Relaxed crystal structures

KCuAl2Se4 (Ama2), relaxed in r2SCAN+rVV10:
{"group": "Ama2", "cell": {"a": 7.596, "b": 18.167, "c": 5.951}, "sites": [["K", "4b", 0.25, 0.1959, 0], ["Cu", "4a", 0, 0, 0.2707], ["Al", "4b", 0.25, 0.4034, 0.2552], ["Al", "4b", 0.25, 0.396, 0.7581], ["Se", "4b", 0.25, 0.2988, 0.4964], ["Se", "4b", 0.25, 0.5069, 0.5101], ["Se", "8c", -0.0024, 0.1093, 0.509]]}

KCuAl2Te4 (Ama2), relaxed in r2SCAN+rVV10:
{"group": "Ama2", "cell": {"a": 8.077, "b": 19.166, "c": 6.478}, "sites": [["K", "4b", 0.25, 0.2133, 0], ["Cu", "4a", 0, 0, 0.2573], ["Al", "4b", 0.25, 0.4104, 0.2549], ["Al", "4b", 0.25, 0.4058, 0.7594], ["Te", "4b", 0.25, 0.3023, 0.4998], ["Te", "4b", 0.25, 0.5203, 0.5071], ["Te", "8c", 0.0055, 0.1068, 0.5102]]}

KCuZnHfSe4 (Ama2), relaxed in r2SCAN+rVV10:
{"group": "Ama2", "cell": {"a": 7.716, "b": 18.954, "c": 5.914}, "sites": [["K", "4b", 0.25, 0.1827, 0], ["Cu", "4a", 0, 0, 0.2872], ["Zn", "4b", 0.25, 0.3998, 0.2607], ["Hf", "4b", 0.25, 0.3883, 0.7605], ["Se", "4b", 0.25, 0.2887, 0.4863], ["Se", "4b", 0.25, 0.501, 0.5291], ["Se", "8c", 0.0092, 0.1066, 0.516]]}

KCuAl2SeS3 (Ama2), relaxed in r2SCAN+rVV10:
{"group": "Ama2", "cell": {"a": 7.475, "b": 17.626, "c": 5.763}, "sites": [["K", "4b", 0.25, 0.1967, 0], ["Cu", "4a", 0, 0, 0.2971], ["Al", "4b", 0.25, 0.4012, 0.2572], ["Al", "4b", 0.25, 0.393, 0.7615], ["S", "4b", 0.25, 0.3013, 0.499], ["Se", "4b", 0.25, 0.5084, 0.5152], ["S", "8c", -0.0161, 0.1104, 0.511]]}

KCuBeSiSe4 (Ama2), relaxed in r2SCAN+rVV10:
{"group": "Ama2", "cell": {"a": 7.496, "b": 17.756, "c": 5.691}, "sites": [["K", "4b", 0.25, 0.1975, 0], ["Cu", "4a", 0, 0, 0.2753], ["Si", "4b", 0.25, 0.4028, 0.2638], ["Be", "4b", 0.25, 0.3969, 0.7686], ["Se", "4b", 0.25, 0.3036, 0.5091], ["Se", "4b", 0.25, 0.5061, 0.5084], ["Se", "8c", -0.0123, 0.1103, 0.5176]]}
